Relaxed structures from a DFT study of a Si dangling bond (backed by two N and one O) near the interface of Si4O5N2 on Si(001)

They can include metastable forms and reference structures, such as a clean host or a free molecule. Learned potentials proposed many of the starting structures, and made any amorphous part.

A reaction's end (H7N22O54Si154, charge +1), relaxed in r2SCAN:
237
Lattice="11.5491 0 0 0 11.5491 0 -0.5436 -0.5228 28.8671" pbc="T T T"
O 10.916 7.291 0.172
O 0.397 11.347 0.295
O 3.304 11.319 0.317
Si 10.304 11.413 0.501
Si 9.298 3.835 0.575
O 5.153 6.018 0.588
Si 4.945 11.247 0.627
Si 2.198 3.549 0.657
Si 4.573 7.528 0.652
Si 5.198 3.277 0.832
Si 9.472 7.442 1.017
Si 2.273 7.582 1.015
Si 1.847 11.346 1.117
Si 9.561 1.782 1.812
O 5.562 8.069 1.829
Si 5.473 5.233 2.037
Si 1.792 5.52 2.019
Si 9.551 9.578 1.962
Si 5.486 1.45 2.137
Si 1.838 1.82 2.232
Si 9.378 5.507 2.234
Si 5.536 9.658 2.284
Si 1.817 9.419 2.375
Si 7.584 1.717 3.264
Si 11.353 1.856 3.41
Si 7.388 5.604 3.419
Si 11.405 5.555 3.428
Si 7.616 9.651 3.39
Si 3.649 5.558 3.502
Si 11.339 9.453 3.512
Si 3.697 1.721 3.63
Si 3.689 9.563 3.735
Si 7.495 3.648 4.734
Si 7.497 7.61 4.704
Si 7.583 -0.067 4.819
Si 11.354 7.497 4.81
Si 11.362 11.446 4.781
Si 3.699 3.685 4.912
Si 11.378 3.701 4.858
Si 3.697 7.511 4.87
Si 3.641 11.444 5.049
Si 9.407 7.534 6.134
Si 1.667 -0.113 6.25
Si 9.478 -0.105 6.192
Si 1.746 3.684 6.233
Si 5.642 3.673 6.213
Si 9.414 3.702 6.16
Si 1.734 7.536 6.182
Si 5.638 7.558 6.182
Si 5.657 11.427 6.219
Si 5.647 5.629 7.549
Si 9.419 5.632 7.537
Si 1.707 9.477 7.531
Si 5.616 9.484 7.549
Si 9.445 9.481 7.508
Si 1.724 1.783 7.607
Si 5.625 1.769 7.59
Si 9.455 1.796 7.568
Si 1.744 5.631 7.572
Si 3.678 1.759 8.916
Si 7.536 1.766 8.938
Si 3.696 5.639 8.911
Si 7.533 5.636 8.944
Si 11.355 5.638 8.921
Si 3.647 9.502 8.866
Si 7.538 9.495 8.905
Si 11.358 9.492 8.902
Si 11.367 1.786 8.954
Si 3.659 7.603 10.248
Si -0.172 -0.152 10.308
Si 3.658 -0.161 10.278
Si 7.524 -0.152 10.314
Si -0.171 3.704 10.289
Si 3.681 3.684 10.254
Si 7.521 3.689 10.27
Si -0.172 7.593 10.268
Si 7.532 7.589 10.274
Si 1.771 3.667 11.636
Si 5.594 3.697 11.62
Si 9.439 3.653 11.607
Si 9.463 7.615 11.621
Si 5.582 7.671 11.601
Si 1.765 -0.159 11.685
Si 5.563 -0.148 11.654
Si 9.456 -0.142 11.675
Si 1.749 7.568 11.652
Si 9.485 5.621 12.832
Si 5.534 5.707 12.838
Si 5.556 1.773 13.006
Si 9.444 1.774 13.049
Si 1.76 5.597 12.962
Si 1.746 1.765 13.064
Si 1.804 9.474 13.075
Si 5.613 9.537 13.101
Si 9.451 9.507 13.062
Si 7.516 5.782 14.024
Si -0.213 5.441 14.242
Si 3.701 5.688 14.313
Si -0.19 1.712 14.442
Si 3.678 1.833 14.439
Si 7.474 1.755 14.365
Si -0.155 9.427 14.391
Si 3.714 9.477 14.521
Si 7.557 9.647 14.496
Si 7.324 3.881 15.29
Si -0.121 7.37 15.517
Si 7.53 7.566 15.557
Si -0.196 -0.241 15.816
Si 3.733 -0.084 15.813
Si -0.258 3.618 15.832
Si 3.623 3.828 15.76
Si 3.728 7.498 15.874
Si 7.611 0.017 16.03
Si 9.073 3.862 16.737
Si 9.48 7.082 16.739
Si 5.632 4.479 16.822
Si 5.789 6.84 16.926
Si 1.68 6.886 16.927
Si 1.741 0.189 17.017
H 1.717 1.688 17.04
Si 1.706 4.381 17.066
Si 5.584 -0.009 17.297
N 9.286 5.437 17.405
Si 9.643 -0.017 17.457
O 8.312 2.774 17.788
O 1.34 7.85 18.232
O 5.409 10.137 18.216
N 5.65 1.375 18.427
O 6.069 3.999 18.378
N 9.746 7.642 18.401
O 10.227 1.098 18.546
O 6.365 7.118 18.48
O 9.323 10.258 18.462
Si 6.908 2.621 18.61
O 1.984 3.72 18.556
Si 9.716 6.003 18.93
Si 1.847 -0.041 19.345
Si 9.463 8.96 19.377
O 11.148 5.471 19.455
O 3.417 8.672 19.519
Si 4.422 9.947 19.513
N 3.568 -0.098 19.603
Si 1.808 8.379 19.677
Si 4.54 1.333 19.789
Si 7.111 6.922 19.88
Si 10.865 1.326 20.04
N 1.042 1.493 19.953
Si 1.923 3.045 20.031
N 1.198 10 20.049
O 7.409 2.321 20.114
N 8.503 5.886 20.121
N 7.913 8.561 20.273
N 3.483 2.525 20.577
O 1.365 7.114 20.685
O 10.402 9.037 20.736
O 7.542 -0.311 20.829
Si 0.457 5.711 20.821
O 5.408 9.648 20.778
O 10.604 -0.009 20.915
O 10.139 2.503 20.9
H 6.096 6.688 20.903
O 1.324 4.3 20.977
H 8.421 8.217 21.102
Si 7.039 1.203 21.243
Si 6.952 9.789 21.17
Si -0.068 10.216 21.19
N 5.364 1.146 21.346
Si 9.028 5.628 21.75
N 10.75 5.874 22.029
H 2.898 0.51 22.081
Si 3.871 1.605 22.08
O 8.608 4.153 22.241
Si 9.255 2.668 22.276
O 7.997 1.646 22.463
O 8.108 6.767 22.491
O 7.26 9.277 22.675
O 0.554 10.374 22.677
O 5.628 7.388 23.372
Si 7.202 7.791 23.371
O 3.948 2.041 23.646
O 10.179 2.449 23.567
Si 10.96 6.162 23.729
H 1.2 4.674 23.766
O 10.797 7.746 24.071
Si 1.014 10.893 24.18
N 0.853 5.452 24.314
O 3.223 8.082 24.335
O 2.523 -0.071 24.371
H 7.1 4.314 24.38
O 9.618 5.538 24.425
O 0.057 0.558 24.628
Si 4.693 7.493 24.705
Si 3.588 1.037 24.924
N 7.831 7.726 24.942
Si 10.486 1.669 24.952
N 0.876 9.482 25.128
N 7.102 4.942 25.17
Si 8.383 6.061 25.344
O 4.924 0.268 25.416
O 4.592 6.011 25.384
Si 10.903 8.754 25.351
O 9.783 9.911 25.423
Si 2.194 8.498 25.545
O 9.203 0.916 25.59
N 5.376 8.608 25.822
O 10.991 2.79 25.983
Si 1.349 5.54 25.973
N 7.27 10.542 26.025
O 3.03 1.945 26.137
Si 7.054 8.823 26.057
Si 5.728 5.13 26.178
O 1.804 7.072 26.209
Si 8.897 11.012 26.244
O 2.477 4.46 26.392
O 2.958 9.38 26.648
Si 5.932 -0.086 26.66
O 10.877 7.908 26.721
N 5.097 3.659 26.797
Si 3.402 3.279 27.023
N 0.006 5.251 27.014
N 8.877 6.14 26.957
Si 4.449 9.097 27.177
O 6.495 1.291 27.303
Si -0.393 3.611 27.361
O 6.298 6.03 27.413
Si 10.465 6.506 27.44
O 7.458 8.37 27.565
O 9.23 11.009 27.831
Si 6.083 2.744 27.937
N 5.098 10.533 27.88
Si 7.629 6.781 27.965
O 0.732 2.821 28.194
O 4.367 7.877 28.212
O 9.897 3.595 28.337
O 7.439 3.443 28.471
H 1.212 7.304 28.525
N 3.193 2.98 28.734

A reaction's end (H7N22O54Si154, charge +1), relaxed in r2SCAN:
237
Lattice="11.5491 0 0 0 11.5491 0 -0.5436 -0.5228 28.8671" pbc="T T T"
O 10.901 7.292 0.156
O 3.301 11.326 0.315
O 0.393 11.353 0.294
Si 10.298 11.418 0.495
Si 9.29 3.845 0.571
O 5.158 6.025 0.588
Si 4.575 7.534 0.647
Si 4.943 11.252 0.619
Si 2.194 3.559 0.657
Si 5.195 3.285 0.824
Si 9.457 7.447 0.998
Si 2.273 7.587 1.006
Si 1.844 11.352 1.113
Si 9.555 1.788 1.807
O 5.55 8.073 1.837
Si 5.471 5.237 2.035
Si 1.788 5.528 2.019
Si 9.545 9.58 1.954
Si 5.482 1.457 2.131
Si 1.834 1.826 2.23
Si 9.369 5.518 2.228
Si 5.529 9.665 2.283
Si 1.814 9.423 2.37
Si 7.579 1.72 3.261
Si 11.348 1.859 3.407
Si 7.384 5.606 3.42
Si 11.397 5.561 3.423
Si 7.611 9.655 3.387
Si 3.644 5.561 3.501
Si 11.333 9.454 3.505
Si 3.693 1.724 3.627
Si 3.683 9.568 3.734
Si 7.491 3.649 4.734
Si 7.493 7.613 4.702
Si 7.577 -0.065 4.818
Si 11.349 7.5 4.807
Si 11.355 11.447 4.777
Si 3.694 3.687 4.911
Si 11.372 3.704 4.855
Si 3.693 7.514 4.869
Si 3.635 11.448 5.049
Si 9.402 7.534 6.134
Si 9.472 -0.105 6.192
Si 1.74 3.683 6.232
Si 5.637 3.673 6.214
Si 9.409 3.701 6.162
Si 1.729 7.535 6.181
Si 5.635 7.559 6.18
Si 1.659 11.435 6.248
Si 5.651 11.429 6.221
Si 5.643 5.63 7.547
Si 9.414 5.631 7.537
Si 1.701 9.475 7.531
Si 5.611 9.482 7.549
Si 9.439 9.48 7.509
Si 1.715 1.78 7.608
Si 5.617 1.77 7.596
Si 9.449 1.795 7.572
Si 1.739 5.63 7.573
Si 3.666 1.754 8.922
Si 7.53 1.763 8.945
Si 3.693 5.637 8.91
Si 7.528 5.634 8.945
Si 11.35 5.635 8.922
Si 3.641 9.496 8.866
Si 7.532 9.492 8.908
Si 11.352 9.487 8.903
Si 11.36 1.782 8.96
Si -0.178 -0.16 10.313
Si 3.653 -0.171 10.281
Si 7.518 -0.159 10.319
Si -0.177 3.703 10.294
Si 3.672 3.684 10.256
Si 7.515 3.689 10.276
Si -0.177 7.589 10.273
Si 3.653 7.599 10.251
Si 7.525 7.585 10.278
Si 1.766 3.679 11.642
Si 5.584 3.681 11.622
Si 9.434 3.651 11.614
Si 9.457 7.61 11.627
Si 5.575 7.662 11.606
Si 1.762 -0.171 11.688
Si 5.559 -0.162 11.662
Si 9.45 -0.153 11.682
Si 1.744 7.566 11.658
Si 9.473 5.62 12.843
Si 5.502 5.692 12.835
Si 1.765 1.766 13.043
Si 5.563 1.756 13.016
Si 9.443 1.767 13.05
Si 1.74 5.607 12.987
Si 1.8 9.463 13.089
Si 5.608 9.521 13.114
Si 9.446 9.495 13.075
Si 7.485 5.741 14.009
Si -0.239 5.465 14.279
Si 3.685 5.685 14.334
Si -0.164 1.724 14.404
Si 7.482 1.716 14.382
Si 3.68 1.82 14.441
Si -0.161 9.431 14.409
Si 3.711 9.469 14.539
Si 7.555 9.621 14.515
Si 7.31 3.85 15.29
Si 7.464 7.515 15.542
Si -0.153 7.394 15.585
Si -0.148 -0.2 15.781
Si 3.751 -0.09 15.825
Si -0.249 3.601 15.82
Si 3.612 3.812 15.764
Si 3.707 7.494 15.905
Si 7.638 -0.024 16.066
Si 9.079 3.793 16.712
Si 9.398 7.015 16.714
Si 5.62 4.445 16.829
Si 1.766 0.187 17.033
Si 5.753 6.801 16.971
Si 1.66 6.883 16.974
H 1.749 1.685 17.062
Si 1.7 4.369 17.078
Si 5.6 -0.033 17.317
Si 9.736 -0.013 17.439
N 9.327 5.367 17.395
O 8.311 2.732 17.775
O 5.403 10.111 18.215
O 1.305 7.837 18.288
N 5.666 1.349 18.442
O 6.067 3.959 18.368
O 9.68 10.184 18.378
O 10.243 1.118 18.545
O 6.361 7.022 18.544
N 9.353 7.561 18.463
Si 6.916 2.595 18.619
O 1.967 3.71 18.566
Si 9.758 5.881 18.932
Si 1.871 -0.048 19.368
O -0.309 5.554 19.419
Si 7.715 7.224 19.37
O 3.439 8.658 19.514
Si 9.46 9.032 19.454
Si 4.447 9.936 19.54
N 3.587 -0.104 19.612
Si 1.838 8.377 19.716
Si 4.552 1.326 19.805
Si 10.876 1.309 20.047
N 1.052 1.48 19.97
Si 1.925 3.038 20.045
O 7.421 2.329 20.124
N 8.525 5.852 20.104
N 7.871 8.762 20.052
N 1.244 9.998 20.084
N 3.487 2.525 20.577
O 1.413 7.116 20.736
O 10.48 8.986 20.733
O 7.554 -0.286 20.824
H 5.374 5.158 20.845
O 5.416 9.676 20.811
O 10.605 -0.045 20.89
O 10.154 2.485 20.905
Si 0.483 5.731 20.852
O 1.315 4.297 20.984
Si 7.001 9.772 21.114
Si -0.039 10.203 21.201
Si 7.052 1.206 21.257
N 5.374 1.169 21.359
H 5.295 5.613 21.429
Si 8.994 5.644 21.743
N 10.739 5.888 22.013
H 2.911 0.521 22.091
Si 3.882 1.619 22.089
O 8.627 4.152 22.225
Si 9.265 2.672 22.28
O 8.006 1.656 22.478
O 8.02 6.716 22.459
O 7.31 9.286 22.628
O 0.559 10.391 22.691
O 5.613 7.442 23.339
Si 7.203 7.814 23.313
O 10.197 2.456 23.567
O 3.945 2.06 23.655
Si 10.952 6.173 23.714
H 1.138 4.631 23.786
O 10.808 7.756 24.065
Si 1.019 10.905 24.194
H 7.068 4.356 24.334
N 0.842 5.453 24.3
O 3.215 8.101 24.327
O 2.526 -0.061 24.378
O 9.605 5.554 24.399
O 0.063 0.569 24.643
Si 4.693 7.518 24.677
Si 3.587 1.05 24.928
N 7.821 7.738 24.901
Si 10.488 1.678 24.955
N 0.875 9.495 25.138
N 7.095 4.947 25.153
Si 8.367 6.079 25.312
Si 10.902 8.764 25.346
O 4.924 0.282 25.418
O 4.593 6.029 25.352
O 9.781 9.92 25.418
Si 2.192 8.505 25.544
O 9.204 0.927 25.59
N 5.372 8.621 25.809
O 10.991 2.801 25.985
Si 1.339 5.547 25.961
Si 7.054 8.833 26.023
N 7.269 10.555 26.014
O 3.024 1.953 26.142
Si 5.719 5.143 26.154
O 1.795 7.076 26.195
Si 8.895 11.02 26.237
O 2.469 4.469 26.384
Si 5.934 -0.076 26.655
O 10.87 7.917 26.715
O 2.957 9.375 26.657
N 5.089 3.674 26.788
N 8.866 6.15 26.928
Si 3.396 3.293 27.018
N -0.001 5.259 27.008
Si 4.455 9.101 27.17
O 6.493 1.302 27.301
Si -0.399 3.623 27.362
O 6.287 6.04 27.394
Si 10.452 6.512 27.422
O 7.459 8.378 27.534
O 9.225 11.016 27.826
Si 6.077 2.758 27.925
Si 7.62 6.792 27.936
N 5.099 10.54 27.876
O 0.723 2.832 28.199
O 4.383 7.885 28.213
O 9.89 3.608 28.336
O 7.431 3.456 28.468
H 1.205 7.307 28.52
N 3.188 2.995 28.732

A reaction's end (H7N22O54Si154, charge +1), relaxed in r2SCAN:
237
Lattice="11.5491 0 0 0 11.5491 0 -0.5436 -0.5228 28.8671" pbc="T T T"
O 10.905 7.301 0.157
O 0.394 11.349 0.289
O 3.303 11.319 0.318
Si 10.301 11.416 0.501
Si 9.299 3.845 0.57
O 5.167 6.033 0.578
Si 4.942 11.267 0.648
Si 2.195 3.559 0.655
Si 4.567 7.535 0.652
Si 5.196 3.293 0.832
Si 9.467 7.445 1.014
Si 2.269 7.583 1.02
Si 1.842 11.35 1.118
Si 9.559 1.788 1.808
O 5.569 8.086 1.81
Si 5.478 5.247 2.033
Si 1.789 5.521 2.023
Si 9.547 9.581 1.963
Si 5.484 1.47 2.143
Si 1.835 1.826 2.228
Si 9.378 5.512 2.233
Si 5.536 9.667 2.292
Si 1.815 9.423 2.377
Si 7.586 1.721 3.266
Si 11.352 1.857 3.409
Si 7.39 5.606 3.421
Si 11.403 5.555 3.431
Si 7.616 9.652 3.396
Si 3.651 5.56 3.501
Si 11.336 9.451 3.514
Si 3.691 1.726 3.633
Si 3.687 9.562 3.738
Si 7.497 3.649 4.737
Si 7.498 7.609 4.71
Si 7.584 -0.065 4.822
Si 11.354 7.496 4.814
Si 11.362 11.446 4.781
Si 3.699 3.688 4.915
Si 11.377 3.699 4.86
Si 3.698 7.51 4.874
Si 3.642 11.445 5.05
Si 9.408 7.529 6.14
Si 9.479 -0.108 6.194
Si 1.746 3.682 6.236
Si 5.644 3.67 6.216
Si 9.415 3.698 6.165
Si 1.735 7.53 6.187
Si 5.64 7.553 6.186
Si 5.657 11.425 6.222
Si 1.667 11.432 6.252
Si 9.42 5.626 7.543
Si 1.709 9.472 7.534
Si 9.446 9.476 7.511
Si 1.726 1.778 7.611
Si 5.627 1.765 7.594
Si 9.456 1.791 7.572
Si 1.745 5.626 7.579
Si 5.65 5.624 7.553
Si 5.618 9.479 7.552
Si 3.681 1.751 8.92
Si 7.538 1.757 8.944
Si 3.699 5.63 8.916
Si 11.356 5.628 8.929
Si 3.649 9.493 8.87
Si 7.539 9.487 8.91
Si 11.359 9.483 8.904
Si 11.367 1.778 8.958
Si 7.535 5.627 8.951
Si -0.172 -0.163 10.311
Si 3.662 -0.171 10.282
Si 7.527 -0.162 10.32
Si -0.171 3.692 10.297
Si 3.688 3.674 10.26
Si 7.525 3.678 10.278
Si -0.171 7.585 10.273
Si 3.663 7.594 10.253
Si 7.535 7.58 10.28
Si 9.44 3.641 11.62
Si 1.777 3.654 11.637
Si 5.601 3.681 11.63
Si 9.466 7.605 11.63
Si 5.586 7.657 11.609
Si 1.767 -0.172 11.685
Si 5.567 -0.163 11.661
Si 9.459 -0.157 11.682
Si 1.751 7.558 11.654
Si 9.485 5.612 12.842
Si 5.541 5.692 12.847
Si 5.566 1.753 13.018
Si 1.758 5.584 12.96
Si 1.754 1.75 13.062
Si 9.447 1.756 13.058
Si 1.808 9.461 13.077
Si 5.619 9.521 13.11
Si 9.453 9.493 13.075
Si 7.519 5.77 14.042
Si -0.209 5.434 14.249
Si 3.696 5.667 14.306
Si -0.177 1.707 14.44
Si 7.482 1.72 14.384
Si 3.682 1.803 14.445
Si -0.146 9.419 14.398
Si 3.717 9.456 14.525
Si 7.56 9.623 14.514
Si 7.328 3.854 15.287
Si -0.116 7.362 15.525
Si 7.532 7.547 15.588
Si 3.61 3.802 15.747
Si -0.175 -0.239 15.809
Si 3.748 -0.113 15.83
Si -0.262 3.608 15.837
Si 3.734 7.47 15.866
Si 7.626 -0.02 16.063
Si 9.067 3.851 16.748
Si 5.619 4.444 16.795
Si 9.493 7.079 16.763
Si 5.777 6.796 16.936
Si 1.691 6.873 16.926
Si 1.757 0.173 17.029
H 1.744 1.671 17.054
Si 1.704 4.366 17.066
Si 5.592 -0.053 17.332
N 9.287 5.424 17.408
Si 9.688 -0.039 17.469
O 8.302 2.763 17.797
O 1.389 7.838 18.236
O 5.391 10.11 18.271
N 5.653 1.34 18.449
O 6.03 3.959 18.35
N 9.784 7.626 18.412
O 10.244 1.118 18.533
O 6.27 6.977 18.508
O 9.489 10.235 18.465
Si 6.894 2.61 18.612
O 1.981 3.711 18.56
Si 9.709 5.999 18.935
Si 1.846 -0.06 19.362
Si 9.408 8.932 19.41
O 11.132 5.429 19.464
N 3.562 -0.12 19.648
O 3.42 8.65 19.623
Si 4.426 9.928 19.585
Si 1.801 8.367 19.695
Si 4.54 1.312 19.804
Si 7.15 7.06 19.858
Si 10.868 1.32 20.032
N 1.047 1.48 19.961
Si 1.923 3.032 20.032
N 7.811 8.662 20.005
O 7.381 2.353 20.13
N 8.486 5.921 20.117
N 1.182 9.983 20.058
N 3.485 2.519 20.581
O 1.355 7.094 20.693
O 7.543 -0.283 20.766
Si 0.448 5.69 20.816
O 10.367 9.021 20.773
O 10.596 -0.007 20.912
O 10.145 2.501 20.892
H 6.163 6.837 20.924
O 5.414 9.642 20.868
O 1.327 4.288 20.986
Si 7.037 9.762 21.027
Si 7.036 1.201 21.235
Si -0.106 10.195 21.178
N 5.361 1.14 21.366
Si 9.023 5.625 21.711
N 10.745 5.865 22.027
H 2.889 0.524 22.103
Si 3.871 1.61 22.083
O 8.615 4.15 22.224
Si 9.253 2.664 22.257
O 8.002 1.637 22.456
O 8.093 6.687 22.548
H 5.136 7.968 22.54
O 7.354 9.306 22.588
O 0.536 10.377 22.671
O 5.596 7.57 23.305
Si 7.371 7.876 23.305
O 10.17 2.457 23.562
O 3.94 2.054 23.654
H 1.24 4.737 23.738
Si 10.956 6.169 23.712
O 10.758 7.755 24.058
Si 0.997 10.906 24.157
N 0.863 5.487 24.305
O 3.222 8.11 24.33
O 2.508 -0.066 24.376
H 7.144 4.271 24.377
O 9.64 5.535 24.448
O 0.045 0.564 24.63
Si 4.662 7.539 24.779
Si 3.571 1.05 24.922
Si 10.477 1.681 24.942
N 7.768 7.725 24.924
N 0.857 9.492 25.115
N 7.122 4.916 25.154
O 4.66 6.015 25.286
Si 8.386 6.048 25.327
Si 10.887 8.76 25.336
O 4.903 0.274 25.427
O 9.751 9.901 25.421
O 9.198 0.924 25.591
Si 2.169 8.526 25.551
N 5.362 8.639 25.842
O 10.985 2.8 25.977
Si 1.349 5.557 25.965
N 7.257 10.559 26.022
O 3.018 1.962 26.136
Si 7.046 8.848 26.061
Si 5.753 5.113 26.153
O 1.832 7.087 26.207
Si 8.89 11.024 26.244
O 2.496 4.493 26.378
O 2.949 9.413 26.636
Si 5.92 -0.065 26.663
O 10.886 7.911 26.704
N 5.096 3.67 26.787
N 8.87 6.163 26.939
Si 3.396 3.294 27.02
N 0.008 5.263 27.004
Si 4.425 9.133 27.204
O 6.494 1.308 27.298
Si -0.394 3.621 27.353
O 6.291 6.057 27.365
Si 10.462 6.515 27.428
O 7.456 8.379 27.556
O 9.223 11.008 27.829
Si 6.081 2.758 27.939
N 5.095 10.554 27.892
Si 7.623 6.788 27.956
O 0.737 2.838 28.183
O 4.34 7.884 28.198
O 9.897 3.614 28.33
O 7.44 3.463 28.459
H 1.212 7.301 28.528
N 3.193 3 28.729

A reaction's end (H7N22O54Si154, charge +1), relaxed in r2SCAN:
237
Lattice="11.5491 0 0 0 11.5491 0 -0.5436 -0.5228 28.8671" pbc="T T T"
O 10.902 7.302 0.175
O 3.303 11.327 0.323
O 0.391 11.352 0.292
Si 10.298 11.42 0.505
Si 2.214 3.56 0.641
Si 9.3 3.845 0.574
O 5.173 6.038 0.58
Si 4.942 11.268 0.642
Si 4.572 7.541 0.653
Si 5.215 3.302 0.825
Si 9.461 7.451 1.028
Si 2.272 7.588 1.019
Si 1.842 11.354 1.118
Si 9.555 1.79 1.812
O 5.561 8.086 1.825
Si 5.48 5.252 2.035
Si 1.793 5.521 2.015
Si 9.545 9.588 1.969
Si 5.488 1.474 2.135
Si 1.839 1.832 2.221
Si 9.37 5.512 2.237
Si 5.533 9.671 2.294
Si 1.815 9.426 2.377
Si 7.583 1.723 3.268
Si 11.355 1.864 3.405
Si 7.387 5.609 3.428
Si 11.404 5.556 3.425
Si 7.612 9.657 3.399
Si 3.649 5.562 3.498
Si 11.337 9.454 3.515
Si 3.694 1.731 3.627
Si 3.685 9.567 3.739
Si 7.495 3.65 4.739
Si 7.497 7.613 4.711
Si 7.582 -0.062 4.824
Si 11.354 7.496 4.811
Si 11.363 11.451 4.779
Si 3.699 3.69 4.912
Si 11.377 3.702 4.859
Si 3.697 7.513 4.871
Si 3.642 11.452 5.047
Si 9.408 7.531 6.138
Si 1.667 -0.113 6.249
Si 9.479 -0.105 6.192
Si 1.746 3.684 6.234
Si 5.641 3.671 6.217
Si 9.414 3.7 6.164
Si 1.734 7.532 6.184
Si 5.637 7.556 6.185
Si 5.655 11.427 6.222
Si 9.419 5.628 7.541
Si 1.709 9.475 7.531
Si 9.446 9.478 7.509
Si 1.724 1.781 7.61
Si 5.625 1.766 7.594
Si 9.455 1.792 7.571
Si 1.744 5.627 7.576
Si 5.648 5.626 7.552
Si 5.616 9.481 7.551
Si 3.679 1.751 8.92
Si 7.536 1.758 8.943
Si 3.698 5.631 8.913
Si 7.533 5.628 8.949
Si 11.354 5.629 8.925
Si 3.647 9.494 8.869
Si 7.538 9.488 8.908
Si 11.358 9.483 8.901
Si 11.365 1.778 8.957
Si -0.173 -0.163 10.309
Si 3.659 -0.17 10.282
Si 7.525 -0.162 10.318
Si -0.174 3.694 10.293
Si 3.687 3.676 10.258
Si 7.522 3.68 10.276
Si -0.172 7.585 10.27
Si 3.661 7.594 10.252
Si 7.532 7.58 10.278
Si 9.438 3.641 11.616
Si 1.774 3.655 11.631
Si 5.598 3.681 11.629
Si 9.464 7.603 11.626
Si 5.584 7.656 11.608
Si 1.764 -0.174 11.684
Si 5.566 -0.164 11.66
Si 9.458 -0.158 11.68
Si 1.749 7.556 11.652
Si 9.483 5.61 12.841
Si 5.537 5.691 12.848
Si 5.564 1.754 13.016
Si 1.757 5.581 12.958
Si 1.751 1.753 13.055
Si 9.445 1.757 13.053
Si 1.805 9.458 13.075
Si 5.617 9.519 13.108
Si 9.451 9.491 13.072
Si 7.518 5.766 14.041
Si -0.211 5.432 14.246
Si 3.692 5.662 14.308
Si -0.179 1.711 14.434
Si 7.482 1.718 14.38
Si 3.676 1.804 14.438
Si -0.15 9.414 14.395
Si 3.714 9.454 14.523
Si 7.558 9.618 14.512
Si 7.331 3.85 15.288
Si -0.119 7.357 15.525
Si 7.527 7.542 15.588
Si 3.608 3.796 15.75
Si -0.172 -0.236 15.796
Si 3.741 -0.111 15.82
Si -0.264 3.608 15.838
Si 3.725 7.468 15.865
Si 7.625 -0.022 16.056
Si 9.065 3.846 16.755
Si 5.62 4.429 16.798
Si 9.489 7.069 16.76
Si 5.766 6.781 16.924
Si 1.685 6.868 16.932
Si 1.753 0.166 17.027
H 1.741 1.665 17.062
Si 1.701 4.363 17.069
Si 5.586 -0.056 17.317
N 9.273 5.418 17.43
Si 9.695 -0.035 17.451
O 8.306 2.752 17.798
O 5.369 10.099 18.231
O 1.377 7.816 18.251
N 5.654 1.329 18.444
O 6.04 3.945 18.354
N 9.798 7.626 18.403
O 9.518 10.236 18.445
O 10.252 1.119 18.519
O 6.257 6.946 18.498
Si 6.899 2.591 18.613
O 1.969 3.718 18.57
Si 9.709 6.014 18.942
Si 1.847 -0.071 19.362
Si 9.415 8.938 19.39
O 11.111 5.42 19.493
N 3.561 -0.121 19.634
O 3.418 8.65 19.595
Si 4.428 9.925 19.567
Si 1.808 8.361 19.701
Si 4.538 1.306 19.798
Si 7.126 7.085 19.843
N 7.806 8.674 19.937
Si 10.877 1.304 20.019
N 1.051 1.473 19.959
Si 1.921 3.027 20.038
O 7.398 2.318 20.127
N 1.185 9.974 20.068
N 8.49 5.968 20.15
N 3.484 2.514 20.579
O 1.343 7.092 20.706
O 7.566 -0.313 20.801
Si 0.449 5.691 20.828
O 10.36 9.014 20.764
O 5.426 9.679 20.828
O 10.597 -0.019 20.9
O 10.155 2.479 20.89
H 6.162 6.897 20.929
O 1.313 4.282 20.999
Si 7.035 9.73 21.009
Si 7.039 1.17 21.236
Si -0.109 10.184 21.183
N 5.364 1.136 21.357
Si 9.045 5.551 21.687
N 10.723 5.868 22.049
H 2.894 0.51 22.097
Si 3.873 1.599 22.079
O 8.627 4.095 22.203
Si 9.267 2.605 22.255
O 8.004 1.605 22.463
O 7.428 9.171 22.517
O 7.826 6.387 22.673
O 0.515 10.373 22.682
H 7.389 5.668 23.246
O 5.567 7.513 23.357
Si 7.145 7.845 23.351
O 3.941 2.047 23.646
O 10.173 2.441 23.569
H 1.254 4.748 23.744
Si 10.953 6.168 23.74
O 10.758 7.753 24.072
Si 0.993 10.898 24.168
N 0.853 5.477 24.321
O 3.182 8.128 24.35
O 2.501 -0.065 24.377
O 9.622 5.543 24.463
O 0.047 0.561 24.65
Si 4.654 7.56 24.705
H 7.383 4.06 24.843
Si 3.571 1.045 24.916
N 7.788 7.736 24.919
Si 10.479 1.672 24.958
N 7.08 5.013 25.025
N 0.847 9.497 25.139
O 4.6 6.054 25.336
Si 10.88 8.766 25.349
O 4.902 0.27 25.42
Si 8.393 6.107 25.361
O 9.749 9.91 25.425
O 9.189 0.928 25.599
Si 2.164 8.529 25.572
N 5.353 8.643 25.833
O 10.962 2.809 25.985
Si 1.352 5.562 25.979
N 7.254 10.561 26.023
O 3.031 1.969 26.128
Si 5.717 5.166 26.131
Si 7.032 8.849 26.058
O 1.802 7.093 26.231
Si 8.883 11.024 26.25
O 2.497 4.494 26.383
Si 5.914 -0.067 26.66
O 10.857 7.912 26.716
O 2.936 9.41 26.67
N 5.121 3.686 26.759
Si 3.415 3.302 27.006
N 0.007 5.262 27.015
N 8.869 6.145 26.967
Si 4.428 9.128 27.194
O 6.485 1.315 27.285
Si -0.384 3.62 27.364
O 6.292 6.058 27.366
Si 10.466 6.513 27.448
O 7.462 8.38 27.551
O 9.217 11.013 27.834
Si 6.093 2.771 27.924
N 5.093 10.556 27.891
Si 7.614 6.795 27.971
O 0.762 2.831 28.166
O 4.363 7.892 28.211
O 7.469 3.461 28.419
O 9.928 3.612 28.367
H 1.207 7.309 28.531
N 3.215 3.007 28.718
